Relaxed structures: Cmcm AgCuS(010) on Pm-3m BaSnO3(100)

1 cell of AgCuS(010) on 2 of BaSnO3(100), with [100] along [010]; the film is strained by +4.8% and +1.7% in the plane and −3.5% along its normal. The learned potential PET-MAD placed the film on the substrate, for up to three pairs of terminations. DFT then relaxed up to 6 Å on each side of the interface, with the rest of the substrate held and the rest of the film rigid, and the same atoms of each slab alone.

The interface (14 Ag, 10 Ba, 14 Cu, 30 O, 14 S and 10 Sn atoms), relaxed in r2SCAN+rVV10:
92
Lattice="4.1233 0 0 0 8.2465 0 0 0 56" pbc="T T F"
O 2.059 2.06 6.736
O 2.059 6.183 6.736
Ba 0.001 4.122 6.86
Ba 0.001 8.245 6.86
O 0 2.06 8.797
Sn 2.061 2.059 8.775
O 2.062 4.122 8.797
O 0 6.183 8.797
Sn 2.061 6.183 8.775
O 2.062 8.245 8.797
O 2.061 2.062 10.846
O 2.061 6.185 10.846
Ba 4.121 4.12 10.875
Ba 4.121 8.244 10.875
O 2.062 0 12.909
O 0 2.062 12.909
Sn 2.062 2.062 12.909
O 2.062 4.123 12.909
O 0 6.185 12.909
Sn 2.062 6.185 12.909
Ba 0 0 14.971
O 2.062 2.062 14.971
Ba 0 4.123 14.971
O 2.062 6.185 14.971
O 2.062 0 17.033
O 0 2.062 17.033
Sn 2.062 2.062 17.033
O 2.062 4.123 17.033
O 0 6.185 17.033
Sn 2.062 6.185 17.033
Ba 0 0 19.094
O 2.062 2.062 19.094
Ba 0 4.123 19.094
O 2.062 6.185 19.094
O 0 6.185 21.136
Sn 2.061 6.187 21.137
O 2.061 0.004 21.165
Sn 2.061 2.062 21.157
O 4.123 2.063 21.155
O 2.061 4.121 21.174
Ba 4.122 0.03 23.245
O 2.06 2.052 23.233
Ba 4.122 4.097 23.243
O 2.061 6.199 23.183
O 4.122 2.063 25.094
Sn 2.061 6.18 25.181
O 4.122 6.189 25.208
Sn 2.06 2.072 25.296
O 2.06 4.171 25.372
O 2.06 8.203 25.412
Ag 2.05 7.712 27.626
Ag 2.047 4.659 27.721
S 2.055 2.064 27.793
Cu 4.117 2.57 28.374
Cu 4.111 5.489 29.583
S 2.049 6.369 29.64
S 4.11 3.126 30.562
Cu 2.049 2.967 31.388
Ag 4.11 0.918 31.583
Cu 2.033 7.018 31.969
Ag 4.102 4.902 32.328
S 4.095 7.226 33.018
S 2.035 3.103 33.677
Cu 4.096 3.102 34.62
Ag 2.032 1.034 34.956
Ag 2.036 5.165 34.969
Cu 4.095 7.224 35.315
S 2.034 7.226 36.258
S 4.097 3.103 36.917
Cu 2.034 3.102 37.86
Ag 4.094 1.034 38.196
Ag 4.097 5.165 38.21
Cu 2.033 7.224 38.555
S 4.095 7.226 39.498
S 2.035 3.103 40.158
Cu 4.096 3.102 41.1
Ag 2.032 1.034 41.436
Ag 2.036 5.165 41.45
Cu 4.095 7.224 41.795
S 2.034 7.226 42.739
S 4.097 3.103 43.398
Cu 2.034 3.099 44.333
Ag 4.102 1.002 44.63
Ag 4.1 5.196 44.644
Cu 2.046 7.217 45.055
S 4.107 7.226 45.984
S 2.044 3.108 46.694
Cu 4.105 3.084 47.261
Ag 2.05 0.935 47.841
Ag 2.048 5.267 47.851
Cu 4.111 7.222 48.362
S 2.05 7.228 49.27

The strained slab of Cmcm AgCuS(010) alone (14 Ag, 14 Cu and 14 S atoms), relaxed in r2SCAN+rVV10:
42
Lattice="4.1233 0 0 0 8.2465 0 0 0 35.84" pbc="T T F"
S 1.834 3.413 6.878
Cu 3.889 3.388 7.733
Ag 1.83 1.436 8.282
Ag 1.764 5.357 8.29
Cu 3.775 6.961 9.194
S 1.716 7.548 9.432
S 3.956 3.144 10.145
Cu 1.892 3.124 11.07
Ag 3.965 5.191 11.438
Ag 3.983 1.175 11.624
Cu 2.034 7.337 11.732
S 4.069 7.243 12.736
S 2.009 3.12 13.395
Cu 4.069 3.119 14.338
Ag 2.006 1.051 14.674
Ag 2.009 5.182 14.688
Cu 4.069 7.24 15.033
S 2.007 7.243 15.976
S 4.07 3.12 16.635
Cu 2.008 3.119 17.578
Ag 4.067 1.051 17.914
Ag 4.071 5.182 17.928
Cu 2.007 7.24 18.273
S 4.069 7.243 19.216
S 2.009 3.12 19.876
Cu 4.069 3.119 20.819
Ag 2.006 1.051 21.154
Ag 2.009 5.182 21.168
Cu 4.069 7.24 21.513
S 2.007 7.243 22.457
S 4.07 3.12 23.116
Cu 2.007 3.116 24.051
Ag 4.076 1.019 24.348
Ag 4.073 5.213 24.362
Cu 2.02 7.234 24.773
S 4.081 7.242 25.702
S 2.017 3.125 26.412
Cu 4.078 3.1 26.979
Ag 2.023 0.952 27.559
Ag 2.022 5.284 27.569
Cu 4.084 7.239 28.08
S 2.023 7.245 28.988

The interface (14 Ag, 10 Ba, 14 Cu, 30 O, 14 S and 10 Sn atoms), relaxed in r2SCAN+rVV10:
92
Lattice="4.1233 0 0 0 8.2465 0 0 0 57.6" pbc="T T F"
Sn 2.06 2.06 7.216
O 4.122 2.059 7.198
O 2.064 4.122 7.198
Sn 2.06 6.184 7.216
O 4.122 6.182 7.198
O 2.064 8.245 7.198
O 2.062 2.061 9.242
Ba 4.122 4.12 9.189
O 2.062 6.184 9.242
Ba 4.122 8.243 9.189
O 0.001 2.061 11.298
Sn 2.062 2.06 11.304
O 2.064 4.122 11.299
O 0.001 6.184 11.298
Sn 2.062 6.183 11.304
O 2.064 8.245 11.299
Ba 0 0 13.359
O 2.062 2.062 13.359
Ba 0 4.123 13.359
O 2.062 6.185 13.359
O 2.062 0 15.42
O 0 2.062 15.42
Sn 2.062 2.062 15.42
O 2.062 4.123 15.42
O 0 6.185 15.42
Sn 2.062 6.185 15.42
Ba 0 0 17.482
O 2.062 2.062 17.482
Ba 0 4.123 17.482
O 2.062 6.185 17.482
O 2.062 0 19.544
O 0 2.062 19.544
Sn 2.062 2.062 19.544
O 2.062 4.123 19.544
O 0 6.185 19.544
Sn 2.062 6.185 19.544
Ba 4.122 -0.001 21.583
O 2.06 2.074 21.603
Ba 4.122 4.123 21.586
O 2.06 6.172 21.604
O 2.059 8.246 23.614
Sn 2.059 2.057 23.68
O 4.12 2.063 23.652
O 2.058 4.123 23.677
Sn 2.059 6.188 23.682
O 4.12 6.183 23.654
Ba 4.12 -0.001 25.587
Ba 4.115 4.124 25.593
O 2.06 2.001 25.718
O 2.06 6.238 25.721
S 2.02 4.035 28.314
Cu 4.082 4.039 29.237
Ag 2.014 2.007 29.582
Ag 2.018 6.068 29.565
Cu 4.082 7.69 30.424
S 2.019 8.192 30.819
S 4.059 3.917 31.574
Cu 1.997 3.913 32.487
Ag 4.057 5.988 32.834
Ag 4.055 1.943 33.014
Cu 1.975 8.095 33.169
S 4.04 8.039 34.142
S 1.98 3.916 34.801
Cu 4.041 3.915 35.744
Ag 1.977 1.847 36.08
Ag 1.98 5.978 36.094
Cu 4.04 8.037 36.439
S 1.978 8.039 37.382
S 4.042 3.916 38.041
Cu 1.979 3.915 38.984
Ag 4.039 1.847 39.32
Ag 4.042 5.978 39.334
Cu 1.978 8.037 39.679
S 4.04 8.039 40.623
S 1.98 3.916 41.282
Cu 4.041 3.915 42.225
Ag 1.977 1.847 42.56
Ag 1.98 5.978 42.574
Cu 4.04 8.037 42.919
S 1.978 8.039 43.863
S 4.042 3.916 44.522
Cu 1.978 3.912 45.458
Ag 4.047 1.815 45.754
Ag 4.045 6.009 45.768
Cu 1.991 8.03 46.179
S 4.052 8.039 47.108
S 1.988 3.921 47.818
Cu 4.05 3.897 48.385
Ag 1.994 1.748 48.965
Ag 1.993 6.08 48.975
Cu 4.056 8.035 49.486
S 1.994 8.041 50.394
